Relaxed structures: Pm-3m VRh3(111) on I4/mmm MoSi2(110)

3 cells of VRh3(111) on 4 of MoSi2(110), with [11-2] along [1-11]; the film is strained by −2.0% and −2.2% in the plane and +1.2% along its normal. The learned potential PET-MAD placed the film on the substrate, for up to three pairs of terminations. DFT then relaxed up to 6 Å on each side of the interface, with the rest of the substrate held and the rest of the film rigid, and the same atoms of each slab alone.

The interface (24 Mo, 54 Rh, 48 Si and 18 V atoms), relaxed in r2SCAN+rVV10:
144
Lattice="9.0313 0 0 -4.5019 7.8293 0 0 0 38.4" pbc="T T F"
Si 3.409 0.65 7.033
Si 7.925 0.65 7.033
Si -1.139 3.279 7.035
Si 3.377 3.279 7.035
Si 1.158 4.564 7.033
Si 5.674 4.564 7.033
Si -3.39 7.193 7.035
Si 1.126 7.193 7.035
Mo 1.136 1.962 7.117
Mo 5.652 1.962 7.117
Mo -1.115 5.877 7.117
Mo 3.401 5.877 7.117
Mo 0.001 0.001 9.303
Mo 4.517 0.001 9.303
Si 2.251 1.311 9.261
Si 6.767 1.311 9.261
Si 0.016 2.605 9.262
Si 4.531 2.605 9.262
Mo -2.25 3.915 9.303
Mo 2.266 3.915 9.303
Si 0 5.226 9.261
Si 4.516 5.226 9.261
Si -2.235 6.52 9.262
Si 2.28 6.52 9.262
Si 3.398 0.646 11.528
Si 7.914 0.646 11.528
Mo 1.132 1.957 11.528
Mo 5.648 1.957 11.528
Si -1.134 3.268 11.528
Si 3.382 3.268 11.528
Si 1.147 4.561 11.528
Si 5.663 4.561 11.528
Mo -1.119 5.872 11.528
Mo 3.397 5.872 11.528
Si -3.385 7.183 11.528
Si 1.131 7.183 11.528
Mo 0 0.001 13.772
Si 2.249 1.31 13.79
Si 6.764 1.311 13.784
Si 0.017 2.604 13.79
Si 4.531 2.603 13.784
Mo -2.251 3.914 13.771
Mo 2.265 3.915 13.772
Si -0.003 5.226 13.791
Si 4.513 5.227 13.79
Si -2.235 6.518 13.791
Si 2.279 6.518 13.789
Mo 0.012 7.827 13.775
Si 3.392 0.65 16.047
Si 7.904 0.658 16.029
Mo 1.138 1.967 16.029
Mo 5.647 1.956 16.018
Si -1.126 3.27 16.036
Si 3.397 3.266 16.029
Si 1.154 4.563 16.048
Si 5.66 4.569 16.035
Mo -1.116 5.877 16.035
Mo 3.402 5.882 16.029
Si -3.386 7.19 16.049
Si 1.137 7.179 16.047
Mo 8.99 0.031 18.199
Mo 2.311 3.895 18.198
Mo 6.763 3.885 18.191
Mo -0.038 7.741 18.221
Si 6.751 1.318 18.338
Si 0.008 2.627 18.347
Si 4.544 2.595 18.338
Si 4.538 5.231 18.347
Si 2.256 1.314 18.398
Si 0.01 5.2 18.353
Si -2.264 6.514 18.353
Si 2.279 6.524 18.398
Rh 6.061 0.069 20.448
Rh 3.81 1.372 20.449
Rh -0.738 3.964 20.449
Rh 1.527 0.034 20.451
Rh 1.503 2.65 20.459
Rh 6.062 2.666 20.477
Rh -2.958 5.248 20.451
Rh 1.538 5.253 20.453
Rh 3.818 6.535 20.458
V -0.711 1.323 20.609
V 3.771 3.955 20.609
V -0.7 6.59 20.58
V 2.289 1.348 22.58
V -2.219 3.963 22.59
V 2.298 6.567 22.58
Rh 0.031 0.034 22.667
Rh 4.548 0.048 22.669
Rh 6.805 1.342 22.694
Rh 0.025 2.655 22.693
Rh 4.543 2.65 22.694
Rh 2.284 3.955 22.668
Rh 0.042 5.26 22.691
Rh 4.559 5.257 22.694
Rh -2.222 6.57 22.692
Rh 3.042 0.046 24.864
Rh 7.558 0.037 24.858
Rh 0.785 1.344 24.871
Rh -1.473 2.652 24.883
Rh 3.038 2.652 24.858
V 0.78 3.957 24.945
Rh 5.304 3.956 24.882
Rh -1.468 5.261 24.876
Rh 3.045 5.262 24.872
V -3.72 6.56 24.946
Rh 0.795 6.571 24.864
V 5.298 1.347 24.954
V -0.72 1.347 27.006
V 3.8 3.957 27.006
V -0.711 6.567 27.006
Rh 1.533 0.04 27.069
Rh 6.047 0.042 27.068
Rh 3.794 1.347 27.069
Rh 6.053 2.65 27.069
Rh 1.536 2.652 27.068
Rh -0.717 3.957 27.069
Rh -2.975 5.262 27.068
Rh 1.542 5.259 27.069
Rh 3.803 6.567 27.069
Rh 0.022 0.044 29.249
Rh 4.539 0.033 29.245
Rh 6.807 1.344 29.248
Rh 0.028 2.643 29.245
Rh 4.542 2.654 29.249
Rh 2.296 3.954 29.248
Rh 0.031 5.263 29.249
Rh 4.548 5.252 29.245
Rh -2.215 6.564 29.248
V 2.285 1.345 29.391
V -2.226 3.955 29.391
V 2.294 6.564 29.391
V 5.3 1.344 31.276
V 0.789 3.954 31.276
V -3.722 6.564 31.276
Rh 7.541 0.022 31.441
Rh 3.025 0.054 31.438
Rh 0.796 1.344 31.44
Rh 3.03 2.632 31.441
Rh -1.486 2.664 31.438
Rh 5.317 3.953 31.44
Rh -1.481 5.242 31.441
Rh 3.035 5.274 31.438
Rh 0.806 6.563 31.44

The strained slab of Pm-3m VRh3(111) alone (54 Rh and 18 V atoms), relaxed in r2SCAN+rVV10:
72
Lattice="9.0313 0 0 -4.5019 7.8293 0 0 0 24" pbc="T T F"
Rh 1.536 0.043 6.527
Rh 6.047 0.011 6.52
Rh 3.769 1.33 6.52
Rh 1.536 2.621 6.52
Rh 6.057 2.653 6.527
Rh -0.742 3.94 6.52
Rh -2.975 5.231 6.52
Rh 1.545 5.262 6.527
Rh 3.779 6.549 6.52
V -0.725 1.342 6.687
V 3.796 3.952 6.687
V -0.715 6.561 6.687
V 2.279 1.329 8.525
V -2.232 3.938 8.524
V 2.288 6.548 8.524
Rh 0.017 0.016 8.726
Rh 4.532 0.02 8.722
Rh 6.788 1.323 8.726
Rh 0.021 2.63 8.722
Rh 4.538 2.625 8.726
Rh 2.277 3.933 8.726
Rh 0.027 5.235 8.726
Rh 4.541 5.239 8.722
Rh -2.234 6.543 8.726
Rh 3.03 0.033 10.899
Rh 7.546 0.026 10.9
Rh 0.781 1.334 10.899
Rh -1.481 2.643 10.899
Rh 3.035 2.636 10.9
Rh 5.301 3.943 10.899
Rh -1.476 5.246 10.9
Rh 3.039 5.252 10.899
Rh 0.79 6.553 10.899
V 5.291 1.332 10.969
V 0.78 3.942 10.969
V -3.732 6.551 10.969
V -0.73 1.329 13.034
V 3.791 3.939 13.034
V -0.72 6.549 13.034
Rh 1.523 0.022 13.097
Rh 6.038 0.024 13.096
Rh 3.785 1.329 13.097
Rh 1.527 2.634 13.096
Rh 6.044 2.632 13.097
Rh -0.726 3.939 13.097
Rh -2.984 5.244 13.096
Rh 1.532 5.242 13.097
Rh 3.794 6.549 13.097
Rh 0.012 0.026 15.277
Rh 4.529 0.015 15.273
Rh 6.798 1.326 15.276
Rh 0.018 2.625 15.273
Rh 4.533 2.636 15.277
Rh 2.287 3.936 15.276
Rh 0.022 5.245 15.277
Rh 4.538 5.234 15.273
Rh -2.224 6.546 15.276
V 2.275 1.327 15.419
V -2.236 3.937 15.419
V 2.284 6.547 15.419
V 5.29 1.326 17.304
V 0.779 3.936 17.304
V -3.732 6.546 17.304
Rh 3.016 0.037 17.466
Rh 7.532 0.004 17.469
Rh 0.787 1.326 17.468
Rh -1.495 2.646 17.466
Rh 3.02 2.614 17.469
Rh 5.307 3.935 17.468
Rh -1.491 5.224 17.469
Rh 3.025 5.256 17.466
Rh 0.796 6.545 17.468
